Relaxed structures from a DFT study of diethyl sulfide adsorbed on methylated amorphous SiO2 (a model of SiOCH), with 2.8 Si-CH3 and 1.4 OH per nm²

They can include metastable forms and reference structures, such as a clean host or a free molecule. Learned potentials proposed many of the starting structures, and made any amorphous part.

A slab (C8H30O56SSi29), relaxed in r2SCAN+rVV10 with the first 34 atoms held:
124
Lattice="12.0481 0 0 -0.1842 12.0409 0 0 0 32.5" pbc="T T F"
H 6.495 8.504 6
H 1.397 2.37 6.221
H 5.891 4.253 6.189
H 11.44 11.547 6.236
O 0.269 11.59 6.618
O 0.771 2.226 6.933
O 8.161 3.645 7.092
H 10.634 4.226 7.212
Si 6.606 3.958 7.436
Si 6.571 8.685 7.449
Si 0.771 0.764 7.654
O 7.192 10.182 7.744
H 2.94 4.14 7.884
Si 9.444 3.98 8.027
O 5.941 2.668 8.148
O 7.549 7.546 8.092
O 5.076 8.57 8.086
O 2.237 0.405 8.21
O 6.488 5.182 8.481
O 9.145 0.083 8.704
O 11.695 0.874 8.784
O 9.067 5.368 8.81
O 3.884 10.753 8.875
O 9.703 2.679 8.951
Si 7.654 6.183 8.968
Si 7.948 10.878 9
Si 3.326 0.06 9.346
Si 10.2 1.178 9.301
Si 4.285 9.267 9.312
O 8.806 9.659 9.647
O 2.968 8.441 9.835
O 6.863 11.426 10.101
O 5.329 9.28 10.562
O 2.308 11.819 10.685
Si 3.015 4.297 9.33
O 3.007 5.891 9.473
O 4.473 1.164 9.663
Si 5.368 2.515 9.671
O 4.384 3.746 9.991
O 1.801 3.59 10.143
O 7.303 6.465 10.515
Si 2.844 7.025 10.581
O 6.534 2.629 10.814
O 10.323 1.084 10.904
Si 9.199 9.48 11.214
O 1.4 6.799 11.286
O 11.723 3.255 11.53
O 10.675 10.03 11.484
O 4.13 7.032 11.585
Si 1.292 3.313 11.656
O 9.017 7.966 11.719
Si 7.091 11.467 11.715
Si 10.468 2.325 11.932
O 9.042 3.151 11.878
Si 4.968 8.399 11.916
Si 7.579 2.409 12.039
Si 7.672 7.089 11.951
Si 2 0.296 12.129
O 7.936 0.845 12.054
O 8.168 10.346 12.098
O 1.966 1.932 12.217
O 0.309 11.839 12.323
O 6.406 7.963 12.517
O 1.672 4.578 12.629
Si 1.142 6.126 12.747
O 5.861 11.278 12.747
Si 11.432 10.611 12.786
O 3.98 9.253 12.865
O 7.992 5.957 13.031
O 11.683 6.131 13.35
O 0.286 9.364 13.275
O 2.727 11.618 13.263
O 10.777 1.818 13.421
O 7.071 2.746 13.544
H 9.224 3.893 13.734
O 1.921 7.166 13.741
O 10.412 11.245 13.889
Si 3.349 10.277 13.952
Si 1.128 8.478 14.342
Si 5.962 11.249 14.412
Si 10.336 0.705 14.518
H 2.842 3.444 14.491
H 4.567 3.12 14.58
O 9.163 4.275 14.62
Si 8.492 5.766 14.572
H 7.036 9.107 14.712
H 8.264 10.366 14.719
O 8.772 0.976 14.811
O 6.223 0.728 14.945
Si 7.395 1.85 14.912
Si 11.287 6.488 14.932
O 9.694 6.811 14.949
O 2.268 9.488 14.876
O 4.518 10.729 14.948
C 7.259 10.119 15.051
C 3.662 3.24 15.179
H 3.368 1.107 15.344
H 6.219 5.451 15.424
O 0.045 7.864 15.372
C 7.09 6.035 15.726
H 6.809 7.09 15.711
H 3.782 4.112 15.827
H 11.41 4.179 15.774
O 11.147 0.877 15.89
H -0.005 1.272 15.939
C 3.399 1.984 15.99
H 0.868 5.068 16.056
C 11.826 5.144 16.06
H 7.235 10.13 16.144
C 7.28 2.756 16.502
H 6.393 3.388 16.545
H 4.179 1.822 16.739
H 8.16 3.36 16.704
H 7.348 5.776 16.753
H 0.987 11.256 16.838
S 1.819 2.161 16.875
H 2.753 11.353 16.887
H 11.525 5.359 17.088
H 7.188 2 17.286
C 1.845 11.466 17.478
C 1.929 0.812 18.086
H 1.872 10.711 18.268
H 1.021 0.918 18.684
H 2.779 1.025 18.739

A slab (C8H30O56SSi29), relaxed in r2SCAN+rVV10 with the first 34 atoms held:
124
Lattice="12.0481 0 0 -0.1842 12.0409 0 0 0 32.5" pbc="T T F"
H 6.495 8.504 6
H 1.397 2.37 6.221
H 5.891 4.253 6.189
H 11.44 11.547 6.236
O 0.269 11.59 6.618
O 0.771 2.226 6.933
O 8.161 3.645 7.092
H 10.634 4.226 7.212
Si 6.606 3.958 7.436
Si 6.571 8.685 7.449
Si 0.771 0.764 7.654
O 7.192 10.182 7.744
H 2.94 4.14 7.884
Si 9.444 3.98 8.027
O 5.941 2.668 8.148
O 7.549 7.546 8.092
O 5.076 8.57 8.086
O 2.237 0.405 8.21
O 6.488 5.182 8.481
O 9.145 0.083 8.704
O 11.695 0.874 8.784
O 9.067 5.368 8.81
O 3.884 10.753 8.875
O 9.703 2.679 8.951
Si 7.654 6.183 8.968
Si 7.948 10.878 9
Si 3.326 0.06 9.346
Si 10.2 1.178 9.301
Si 4.285 9.267 9.312
O 8.806 9.659 9.647
O 2.968 8.441 9.835
O 6.863 11.426 10.101
O 5.329 9.28 10.562
O 2.308 11.819 10.685
Si 3.018 4.302 9.33
O 3.018 5.896 9.474
O 4.474 1.163 9.663
Si 5.37 2.513 9.672
O 4.383 3.742 9.993
O 1.797 3.609 10.145
O 7.3 6.466 10.514
Si 2.849 7.026 10.585
O 6.537 2.627 10.817
O 10.328 1.087 10.905
Si 9.205 9.475 11.209
O 1.407 6.795 11.295
O 11.725 3.261 11.543
O 10.69 10.013 11.454
O 4.131 7.038 11.592
Si 1.295 3.323 11.658
O 9.018 7.962 11.719
Si 7.098 11.465 11.715
Si 10.474 2.324 11.94
O 9.047 3.149 11.884
Si 4.968 8.406 11.921
Si 7.583 2.408 12.044
Si 7.67 7.091 11.95
Si 1.999 0.299 12.126
O 7.941 0.844 12.059
O 8.177 10.345 12.093
O 1.97 1.935 12.2
O 0.308 11.841 12.323
O 6.407 7.968 12.518
O 1.68 4.579 12.644
O 5.869 11.274 12.748
Si 1.152 6.129 12.76
Si 11.43 10.603 12.761
O 3.977 9.261 12.868
O 7.988 5.955 13.028
O 0.292 9.365 13.26
O 2.731 11.631 13.262
O 10.787 1.814 13.43
O 11.692 6.131 13.363
O 7.08 2.749 13.549
H 9.224 3.896 13.743
O 1.924 7.176 13.752
O 10.364 11.221 13.825
Si 3.352 10.291 13.955
H 3.8 3.338 14.231
Si 1.13 8.495 14.342
Si 5.97 11.248 14.413
Si 10.348 0.667 14.498
O 9.176 4.289 14.624
Si 8.49 5.774 14.569
H 7.058 9.108 14.684
H 8.273 10.376 14.743
O 8.801 1.001 14.829
H 1.393 2.942 14.782
O 6.243 0.726 14.947
Si 7.408 1.855 14.917
Si 11.279 6.512 14.934
O 9.687 6.83 14.938
O 2.262 9.513 14.881
O 4.525 10.736 14.947
H 2.326 1.468 14.992
C 7.264 10.114 15.051
C 3.465 3.294 15.271
C 2.186 2.482 15.373
H 6.221 5.444 15.419
O 0.039 7.887 15.368
H 3.31 4.317 15.621
C 7.085 6.039 15.72
H 6.794 7.091 15.694
O 11.271 0.648 15.805
H 11.416 4.212 15.795
H 4.259 2.846 15.868
H 0.848 5.14 16.13
C 11.805 5.186 16.091
H 7.219 10.1 16.143
H 11.768 1.392 16.207
C 7.296 2.76 16.508
H 6.425 3.413 16.552
H 4.15 0.751 16.71
H 8.188 3.344 16.718
H 7.341 5.79 16.75
H 1.573 11.995 16.78
S 1.518 2.315 17.062
H 11.459 5.398 17.106
H 7.181 2.004 17.289
C 2.138 0.666 17.518
C 3.646 0.571 17.659
H 3.74 11.606 17.982
H 4.017 1.289 18.392
H 1.637 0.448 18.464

A slab (C8H30O56SSi29), relaxed in r2SCAN+rVV10 with the first 34 atoms held:
124
Lattice="12.0481 0 0 -0.1842 12.0409 0 0 0 32.5" pbc="T T F"
H 6.495 8.504 6
H 1.397 2.37 6.221
H 5.891 4.253 6.189
H 11.44 11.547 6.236
O 0.269 11.59 6.618
O 0.771 2.226 6.933
O 8.161 3.645 7.092
H 10.634 4.226 7.212
Si 6.606 3.958 7.436
Si 6.571 8.685 7.449
Si 0.771 0.764 7.654
O 7.192 10.182 7.744
H 2.94 4.14 7.884
Si 9.444 3.98 8.027
O 5.941 2.668 8.148
O 7.549 7.546 8.092
O 5.076 8.57 8.086
O 2.237 0.405 8.21
O 6.488 5.182 8.481
O 9.145 0.083 8.704
O 11.695 0.874 8.784
O 9.067 5.368 8.81
O 3.884 10.753 8.875
O 9.703 2.679 8.951
Si 7.654 6.183 8.968
Si 7.948 10.878 9
Si 3.326 0.06 9.346
Si 10.2 1.178 9.301
Si 4.285 9.267 9.312
O 8.806 9.659 9.647
O 2.968 8.441 9.835
O 6.863 11.426 10.101
O 5.329 9.28 10.562
O 2.308 11.819 10.685
Si 3.013 4.293 9.33
O 2.997 5.886 9.481
O 4.473 1.165 9.664
Si 5.369 2.515 9.673
O 4.383 3.746 9.992
O 1.798 3.573 10.13
O 7.304 6.459 10.519
Si 2.838 7.027 10.582
O 6.533 2.629 10.819
O 10.325 1.078 10.902
Si 9.196 9.475 11.214
O 1.391 6.81 11.287
O 11.723 3.248 11.533
O 10.677 10.016 11.485
Si 1.291 3.309 11.646
O 4.124 7.037 11.587
O 9.008 7.962 11.722
Si 7.093 11.468 11.715
Si 10.466 2.321 11.93
O 9.047 3.154 11.862
Si 4.962 8.406 11.918
Si 7.587 2.411 12.04
Si 7.661 7.09 11.959
Si 2.001 0.294 12.128
O 7.94 0.846 12.053
O 8.174 10.35 12.098
O 1.964 1.93 12.212
O 0.313 11.828 12.326
O 6.398 7.972 12.517
O 1.676 4.58 12.603
Si 1.154 6.126 12.747
O 5.863 11.278 12.746
Si 11.441 10.593 12.783
O 3.973 9.259 12.866
O 7.958 5.973 13.062
O 0.293 9.348 13.277
O 2.728 11.622 13.263
O 10.766 1.799 13.416
O 11.712 6.11 13.383
O 7.109 2.754 13.548
H 4.326 5.148 13.479
H 3.975 3.428 13.627
H 9.216 3.929 13.743
O 1.945 7.171 13.729
O 10.435 11.226 13.903
Si 3.355 10.287 13.957
C 4.315 4.307 14.177
Si 1.148 8.473 14.344
Si 5.964 11.263 14.414
Si 10.323 0.686 14.51
H 5.337 4.115 14.495
O 9.189 4.321 14.626
Si 8.508 5.808 14.591
H 7.024 9.12 14.739
H 8.265 10.365 14.706
O 8.776 0.983 14.826
O 6.22 0.745 14.932
H 3.414 1.629 14.943
Si 7.396 1.863 14.926
O 9.716 6.866 14.909
O 2.269 9.502 14.883
O 4.525 10.735 14.949
H 2.386 4.765 15.028
Si 11.295 6.491 14.954
C 7.263 10.136 15.055
H 1.786 2.289 15.198
C 3.413 4.606 15.359
O 0.08 7.854 15.385
C 2.695 1.941 15.702
H 11.493 4.167 15.75
H 6.312 5.48 15.673
C 7.191 6.1 15.837
H 6.883 7.146 15.794
O 11.134 0.895 15.89
H 3.727 5.517 15.876
H 12.008 0.516 16.004
C 11.732 5.156 16.141
H 7.254 10.168 16.148
H 1.829 11.966 16.084
H 0.742 5.189 16.406
C 7.301 2.759 16.516
C 2.394 0.787 16.642
S 3.382 3.33 16.647
H 6.352 3.287 16.622
H 8.133 3.437 16.676
H 7.563 5.91 16.845
H 11.168 5.289 17.068
H 3.298 0.449 17.151
H 7.323 1.992 17.295
H 1.665 1.074 17.404

A slab (C8H30O56SSi29), relaxed in r2SCAN+rVV10 with the first 34 atoms held:
124
Lattice="12.0481 0 0 -0.1842 12.0409 0 0 0 32.5" pbc="T T F"
H 6.495 8.504 6
H 1.397 2.37 6.221
H 5.891 4.253 6.189
H 11.44 11.547 6.236
O 0.269 11.59 6.618
O 0.771 2.226 6.933
O 8.161 3.645 7.092
H 10.634 4.226 7.212
Si 6.606 3.958 7.436
Si 6.571 8.685 7.449
Si 0.771 0.764 7.654
O 7.192 10.182 7.744
H 2.94 4.14 7.884
Si 9.444 3.98 8.027
O 5.941 2.668 8.148
O 7.549 7.546 8.092
O 5.076 8.57 8.086
O 2.237 0.405 8.21
O 6.488 5.182 8.481
O 9.145 0.083 8.704
O 11.695 0.874 8.784
O 9.067 5.368 8.81
O 3.884 10.753 8.875
O 9.703 2.679 8.951
Si 7.654 6.183 8.968
Si 7.948 10.878 9
Si 3.326 0.06 9.346
Si 10.2 1.178 9.301
Si 4.285 9.267 9.312
O 8.806 9.659 9.647
O 2.968 8.441 9.835
O 6.863 11.426 10.101
O 5.329 9.28 10.562
O 2.308 11.819 10.685
Si 3.015 4.296 9.33
O 3.004 5.89 9.473
O 4.472 1.165 9.663
Si 5.368 2.515 9.67
O 4.385 3.747 9.99
O 1.805 3.585 10.145
O 7.305 6.462 10.516
Si 2.845 7.024 10.581
O 6.536 2.631 10.811
O 10.323 1.085 10.903
Si 9.199 9.48 11.214
O 1.401 6.8 11.288
O 11.726 3.256 11.531
O 10.676 10.028 11.487
O 4.131 7.032 11.584
Si 1.296 3.312 11.66
O 9.017 7.966 11.719
Si 7.091 11.467 11.715
Si 10.469 2.329 11.93
O 9.042 3.153 11.876
Si 4.969 8.399 11.917
Si 7.579 2.412 12.037
Si 7.674 7.089 11.953
Si 1.998 0.293 12.129
O 7.932 0.847 12.056
O 8.17 10.348 12.097
O 1.967 1.929 12.223
O 0.309 11.835 12.326
O 6.407 7.962 12.517
O 1.68 4.579 12.63
Si 1.149 6.126 12.749
O 5.86 11.272 12.744
Si 11.428 10.611 12.792
O 3.98 9.247 12.87
O 7.997 5.961 13.036
O 0.276 9.362 13.291
O 2.725 11.61 13.26
O 10.778 1.822 13.418
O 11.692 6.124 13.358
O 7.067 2.754 13.539
H 9.222 3.891 13.736
O 1.925 7.172 13.739
O 10.408 11.251 13.889
Si 3.351 10.274 13.955
Si 1.128 8.477 14.349
Si 5.961 11.249 14.41
Si 10.332 0.712 14.516
O 9.163 4.271 14.622
Si 8.498 5.765 14.577
H 4.427 3.487 14.681
H 7.035 9.109 14.717
H 8.264 10.368 14.716
O 8.769 0.987 14.808
H 2.688 3.733 14.755
O 6.223 0.731 14.932
Si 7.389 1.857 14.906
Si 11.297 6.475 14.941
O 2.265 9.493 14.884
O 4.519 10.73 14.949
H 3.313 1.296 14.985
O 9.706 6.802 14.957
C 7.26 10.123 15.051
C 3.554 3.414 15.335
H 6.22 5.475 15.435
O 0.057 7.849 15.384
C 7.101 6.043 15.736
H 6.836 7.102 15.732
C 3.397 1.987 15.823
H 11.438 4.156 15.755
O 11.137 0.893 15.89
H -0.001 1.254 15.943
H 0.877 5.066 16.085
C 11.834 5.123 16.065
H 7.238 10.139 16.144
H 3.685 4.108 16.169
H 4.257 1.677 16.42
C 7.263 2.76 16.497
H 6.375 3.391 16.537
H 1.935 11.485 16.582
H 8.142 3.365 16.705
H 7.359 5.772 16.76
S 1.928 1.823 16.88
H 11.502 5.318 17.087
H 7.168 2.004 17.28
C 2.158 0.109 17.447
H 3.158 0.04 17.88
H -0.091 11.855 18.029
C 0.906 11.782 18.463
H 1.057 10.754 18.797
H 1.138 0.395 19.334

A slab (C8H30O56SSi29), relaxed in r2SCAN+rVV10 with the first 34 atoms held:
124
Lattice="12.0481 0 0 -0.1842 12.0409 0 0 0 32.5" pbc="T T F"
H 6.495 8.504 6
H 1.397 2.37 6.221
H 5.891 4.253 6.189
H 11.44 11.547 6.236
O 0.269 11.59 6.618
O 0.771 2.226 6.933
O 8.161 3.645 7.092
H 10.634 4.226 7.212
Si 6.606 3.958 7.436
Si 6.571 8.685 7.449
Si 0.771 0.764 7.654
O 7.192 10.182 7.744
H 2.94 4.14 7.884
Si 9.444 3.98 8.027
O 5.941 2.668 8.148
O 7.549 7.546 8.092
O 5.076 8.57 8.086
O 2.237 0.405 8.21
O 6.488 5.182 8.481
O 9.145 0.083 8.704
O 11.695 0.874 8.784
O 9.067 5.368 8.81
O 3.884 10.753 8.875
O 9.703 2.679 8.951
Si 7.654 6.183 8.968
Si 7.948 10.878 9
Si 3.326 0.06 9.346
Si 10.2 1.178 9.301
Si 4.285 9.267 9.312
O 8.806 9.659 9.647
O 2.968 8.441 9.835
O 6.863 11.426 10.101
O 5.329 9.28 10.562
O 2.308 11.819 10.685
Si 3.014 4.297 9.328
O 3.016 5.89 9.476
O 4.474 1.162 9.662
Si 5.368 2.512 9.672
O 4.38 3.741 9.991
O 1.794 3.591 10.131
O 7.309 6.449 10.524
Si 2.846 7.027 10.58
O 6.524 2.621 10.829
O 10.32 1.077 10.902
Si 9.2 9.467 11.211
O 1.397 6.804 11.276
O 11.705 3.258 11.513
O 10.686 9.998 11.469
Si 1.273 3.315 11.64
O 4.127 7.044 11.587
O 9.009 7.956 11.722
Si 7.098 11.463 11.715
Si 10.458 2.325 11.922
O 9.036 3.154 11.865
Si 4.962 8.411 11.921
Si 7.582 2.401 12.045
Si 7.662 7.085 11.965
Si 1.995 0.295 12.127
O 7.949 0.84 12.056
O 8.179 10.343 12.094
O 1.941 1.932 12.2
O 0.31 11.819 12.316
O 6.4 7.971 12.516
H 4.444 4.3 12.63
O 1.642 4.578 12.613
Si 1.143 6.133 12.737
Si 11.446 10.579 12.769
O 5.873 11.28 12.753
O 3.979 9.272 12.866
O 7.964 5.982 13.083
O 11.688 6.149 13.342
O 0.299 9.341 13.27
O 2.73 11.636 13.265
O 10.768 1.806 13.407
O 7.108 2.73 13.56
H 9.204 3.926 13.73
C 4.507 4.566 13.687
O 1.937 7.165 13.728
H 3.967 5.504 13.825
H 5.557 4.74 13.915
O 10.407 11.206 13.861
Si 3.353 10.299 13.959
H 2.932 3.189 14.208
Si 1.153 8.476 14.346
Si 5.974 11.244 14.419
Si 10.351 0.66 14.478
H 4.553 2.562 14.515
C 3.929 3.459 14.549
O 9.177 4.296 14.622
Si 8.51 5.793 14.613
H 7.026 9.09 14.71
H 8.269 10.335 14.713
O 8.816 0.982 14.846
Si 7.428 1.847 14.934
Si 11.314 6.492 14.93
O 9.73 6.831 14.948
O 2.274 9.503 14.879
O 6.264 0.717 14.963
C 7.262 10.1 15.049
O 4.526 10.745 14.951
O 0.081 7.856 15.383
H 2.042 1.615 15.712
H 11.435 4.171 15.685
O 11.314 0.719 15.776
H 6.325 5.474 15.769
H 6.916 7.135 15.843
C 7.218 6.086 15.881
H 0.897 5.043 16.032
C 11.853 5.117 16.027
H 7.242 10.11 16.141
H 11.357 1.534 16.28
S 3.822 4.004 16.28
C 7.322 2.753 16.52
H 6.414 3.36 16.576
H 8.187 3.383 16.707
H 4.335 1.724 16.777
C 2.171 1.798 16.78
H 7.627 5.905 16.877
C 3.532 2.401 17.081
H 1.378 2.474 17.108
H 11.531 5.294 17.056
H 2.048 0.84 17.291
H 7.261 1.996 17.306
H 3.648 2.592 18.15

A slab (C8H30O56SSi29), relaxed in r2SCAN+rVV10 with the first 34 atoms held:
124
Lattice="12.0481 0 0 -0.1842 12.0409 0 0 0 32.5" pbc="T T F"
H 6.495 8.504 6
H 1.397 2.37 6.221
H 5.891 4.253 6.189
H 11.44 11.547 6.236
O 0.269 11.59 6.618
O 0.771 2.226 6.933
O 8.161 3.645 7.092
H 10.634 4.226 7.212
Si 6.606 3.958 7.436
Si 6.571 8.685 7.449
Si 0.771 0.764 7.654
O 7.192 10.182 7.744
H 2.94 4.14 7.884
Si 9.444 3.98 8.027
O 5.941 2.668 8.148
O 7.549 7.546 8.092
O 5.076 8.57 8.086
O 2.237 0.405 8.21
O 6.488 5.182 8.481
O 9.145 0.083 8.704
O 11.695 0.874 8.784
O 9.067 5.368 8.81
O 3.884 10.753 8.875
O 9.703 2.679 8.951
Si 7.654 6.183 8.968
Si 7.948 10.878 9
Si 3.326 0.06 9.346
Si 10.2 1.178 9.301
Si 4.285 9.267 9.312
O 8.806 9.659 9.647
O 2.968 8.441 9.835
O 6.863 11.426 10.101
O 5.329 9.28 10.562
O 2.308 11.819 10.685
Si 3.01 4.299 9.329
O 3.007 5.893 9.475
O 4.474 1.163 9.664
Si 5.366 2.517 9.671
O 4.375 3.742 9.991
O 1.789 3.599 10.137
O 7.302 6.467 10.515
Si 2.846 7.026 10.584
O 6.534 2.643 10.812
O 10.328 1.087 10.904
Si 9.201 9.481 11.214
O 1.405 6.799 11.298
O 10.681 10.021 11.479
O 11.723 3.259 11.553
O 4.13 7.036 11.59
Si 1.293 3.316 11.654
O 9.013 7.968 11.722
Si 7.094 11.471 11.714
Si 10.47 2.319 11.944
O 9.046 3.151 11.89
Si 4.965 8.406 11.919
O 7.933 0.853 12.039
Si 7.577 2.416 12.039
Si 7.666 7.094 11.953
Si 2.001 0.294 12.128
O 8.178 10.355 12.097
O 1.964 1.929 12.198
O 0.316 11.825 12.326
O 6.404 7.972 12.519
O 1.695 4.574 12.63
Si 1.161 6.121 12.759
Si 11.441 10.594 12.783
O 5.868 11.281 12.752
O 3.972 9.261 12.863
O 7.981 5.963 13.036
O 0.293 9.342 13.267
O 2.736 11.633 13.267
O 10.779 1.793 13.426
O 11.707 6.11 13.372
O 7.063 2.748 13.543
H 9.216 3.903 13.721
O 1.939 7.164 13.75
O 10.428 11.221 13.893
Si 3.349 10.286 13.955
Si 1.137 8.475 14.346
Si 5.963 11.258 14.418
Si 10.316 0.677 14.516
H 3.016 2.046 14.618
O 9.171 4.284 14.609
Si 8.498 5.774 14.571
H 8.262 10.349 14.704
O 8.744 0.941 14.762
H 1.72 3.219 14.801
H 3.96 4.345 14.75
H 7.01 9.114 14.757
Si 7.391 1.845 14.904
Si 11.292 6.484 14.944
O 9.703 6.82 14.936
O 2.263 9.503 14.881
O 4.524 10.721 14.949
O 6.198 0.741 14.951
C 7.26 10.131 15.063
C 2.586 2.782 15.299
O 0.059 7.857 15.379
H 6.233 5.471 15.465
C 3.604 3.848 15.658
C 7.116 6.046 15.748
H 6.843 7.104 15.746
H 11.411 4.175 15.797
O 11.051 0.874 15.925
H 12.017 0.966 16.029
C 11.793 5.149 16.103
H 4.464 3.404 16.16
H 0.834 5.101 16.17
H 7.26 10.171 16.155
H 3.864 0.599 16.286
H 3.178 4.602 16.323
C 7.376 2.737 16.506
H 6.589 3.485 16.571
S 1.904 1.892 16.723
H 8.332 3.215 16.703
H 7.395 5.781 16.769
H 11.422 5.36 17.109
C 3.328 0.864 17.198
H 7.193 1.99 17.282
H 2.066 11.032 17.29
H 3.993 1.463 17.823
C 2.68 11.662 17.935
H 3.544 11.078 18.255
H 2.097 11.917 18.822

A slab (C4H20O56Si29), relaxed in r2SCAN+rVV10 with the first 34 atoms held:
109
Lattice="12.0481 0 0 -0.1842 12.0409 0 0 0 32.5" pbc="T T F"
H 6.495 8.504 6
H 1.397 2.37 6.221
H 5.891 4.253 6.189
H 11.44 11.547 6.236
O 0.269 11.59 6.618
O 0.771 2.226 6.933
O 8.161 3.645 7.092
H 10.634 4.226 7.212
Si 6.606 3.958 7.436
Si 6.571 8.685 7.449
Si 0.771 0.764 7.654
O 7.192 10.182 7.744
H 2.94 4.14 7.884
Si 9.444 3.98 8.027
O 5.941 2.668 8.148
O 7.549 7.546 8.092
O 5.076 8.57 8.086
O 2.237 0.405 8.21
O 6.488 5.182 8.481
O 9.145 0.083 8.704
O 11.695 0.874 8.784
O 9.067 5.368 8.81
O 3.884 10.753 8.875
O 9.703 2.679 8.951
Si 7.654 6.183 8.968
Si 7.948 10.878 9
Si 3.326 0.06 9.346
Si 10.2 1.178 9.301
Si 4.285 9.267 9.312
O 8.806 9.659 9.647
O 2.968 8.441 9.835
O 6.863 11.426 10.101
O 5.329 9.28 10.562
O 2.308 11.819 10.685
Si 3.015 4.298 9.331
O 3.014 5.893 9.468
O 4.473 1.163 9.661
Si 5.366 2.514 9.669
O 4.383 3.745 9.99
O 1.801 3.599 10.151
O 7.307 6.462 10.517
Si 2.851 7.023 10.58
O 6.536 2.623 10.808
O 10.323 1.087 10.904
Si 9.205 9.48 11.211
O 1.408 6.792 11.287
O 11.727 3.26 11.543
O 10.684 10.025 11.476
O 4.136 7.032 11.582
Si 1.299 3.315 11.667
O 9.02 7.967 11.719
Si 7.093 11.465 11.714
Si 10.466 2.334 11.927
O 9.038 3.156 11.869
Si 4.969 8.402 11.919
Si 7.577 2.411 12.035
Si 7.675 7.091 11.952
Si 2.006 0.293 12.134
O 7.932 0.845 12.069
O 8.18 10.352 12.095
O 1.966 1.928 12.213
O 0.316 11.83 12.336
O 6.41 7.964 12.517
O 1.684 4.575 12.644
O 5.864 11.26 12.741
Si 1.157 6.123 12.751
Si 11.434 10.602 12.784
O 3.976 9.247 12.869
O 8.005 5.963 13.035
O 0.267 9.351 13.294
O 2.74 11.615 13.259
O 10.754 1.819 13.419
O 11.694 6.129 13.351
O 7.07 2.763 13.536
O 1.928 7.171 13.741
H 9.197 3.882 13.75
O 10.39 11.237 13.87
Si 3.353 10.279 13.959
Si 1.134 8.478 14.353
Si 5.965 11.241 14.407
Si 10.315 0.687 14.492
O 9.161 4.275 14.633
Si 8.498 5.772 14.577
H 7.073 9.115 14.697
H 8.281 10.389 14.727
O 6.228 0.725 14.921
O 8.781 1.036 14.856
Si 7.369 1.87 14.906
Si 11.302 6.48 14.931
O 2.265 9.497 14.881
O 4.533 10.711 14.949
O 9.711 6.801 14.962
C 7.276 10.129 15.047
H 6.223 5.475 15.428
O 0.063 7.845 15.388
H 11.445 4.156 15.686
C 7.094 6.061 15.724
H 6.816 7.116 15.69
O 11.256 0.747 15.808
C 11.839 5.109 16.037
H 0.882 5.055 16.056
H 7.241 10.129 16.139
H 11.172 1.502 16.391
C 7.199 2.779 16.49
H 6.276 3.359 16.518
H 8.037 3.436 16.702
H 7.344 5.819 16.758
H 11.499 5.276 17.061
H 7.132 2.025 17.278
